Relaxed surfaces of Y4Se3S (Cmmm)

Miller indices refer to the conventional cell with roughly a = 8.2 Å, b = 11.5 Å, c = 4.0 Å. A slab's termination, or an adsorbate's site, needn't be the most stable one. Unless it was free, the lattice is the bulk crystal's, which may come from another functional.

A (201) slab with N added as an adsorbate (1 N, 3 S, 9 Se and 12 Y atoms), relaxed in r2SCAN with the first 15 atoms held:
25
Lattice="8.0783 0 0 -0.0074 8.0783 0 0 0 21.2631" pbc="T T F"
Se 7.054 3.012 6.282
Se 3.006 7.057 6.282
Se 7.051 7.058 6.336
S 3.014 3.017 6.435
Y 4.979 1.049 6.703
Y 1.044 4.98 6.703
Y 4.98 4.985 6.703
Y 1.047 1.048 6.795
S 1.007 1.008 9.382
Se 5.046 1.008 9.382
Y 2.958 2.961 9.352
Y 7.127 2.964 9.382
Se 1.003 5.047 9.382
Se 5.042 5.047 9.382
Y 2.957 7.13 9.382
Y 7.197 7.156 9.266
Y 0.973 1.046 11.951
S 7.186 7.05 11.993
Y 0.974 4.964 12.055
Se 2.88 7.062 12.209
Se 3.065 3.002 12.458
Se 7.019 2.991 12.526
Y 5.125 5.353 12.971
Y 5.154 0.532 13.131
N 5.184 6.93 14.229

A (201) slab with N added as an adsorbate (1 N, 3 S, 9 Se and 12 Y atoms), relaxed in r2SCAN with the first 15 atoms held:
25
Lattice="8.0783 0 0 -0.0074 8.0783 0 0 0 21.2631" pbc="T T F"
Se 7.054 3.012 6.282
Se 3.006 7.057 6.282
Se 7.051 7.058 6.336
S 3.014 3.017 6.435
Y 4.979 1.049 6.703
Y 1.044 4.98 6.703
Y 4.98 4.985 6.703
Y 1.047 1.048 6.795
S 1.007 1.008 9.382
Se 5.046 1.008 9.382
Y 2.958 2.961 9.352
Y 7.127 2.964 9.382
Se 1.003 5.047 9.382
Se 5.042 5.047 9.382
Y 2.957 7.13 9.382
Y 7.153 7.146 9.4
Y 0.984 1.033 11.947
Y 0.991 5.032 12.045
Y 5.146 0.803 12.196
Y 5.137 5.273 12.197
S 7.3 7.061 12.208
Se 3.1 3.03 12.397
Se 2.886 7.08 12.373
Se 7.034 3.034 12.462
N 5.842 7.076 13.198

A (201) slab (3 S, 9 Se and 12 Y atoms), relaxed in r2SCAN with the first 15 atoms held:
24
Lattice="8.0783 0 0 -0.0074 8.0783 0 0 0 21.2631" pbc="T T F"
Se 7.054 3.012 6.282
Se 3.006 7.057 6.282
Se 7.051 7.058 6.336
S 3.014 3.017 6.435
Y 4.979 1.049 6.703
Y 1.044 4.98 6.703
Y 4.98 4.985 6.703
Y 1.047 1.048 6.795
S 1.007 1.008 9.382
Se 5.046 1.008 9.382
Y 2.958 2.961 9.352
Y 7.127 2.964 9.382
Se 1.003 5.047 9.382
Se 5.042 5.047 9.382
Y 2.957 7.13 9.382
Y 7.131 7.138 9.415
Y 0.967 0.971 11.962
Y 5.109 0.973 12.056
Y 0.957 5.124 12.055
Y 5.107 5.115 12.058
S 7.063 7.085 12.332
Se 3.031 3.045 12.427
Se 7.077 3.041 12.485
Se 3.031 7.083 12.486
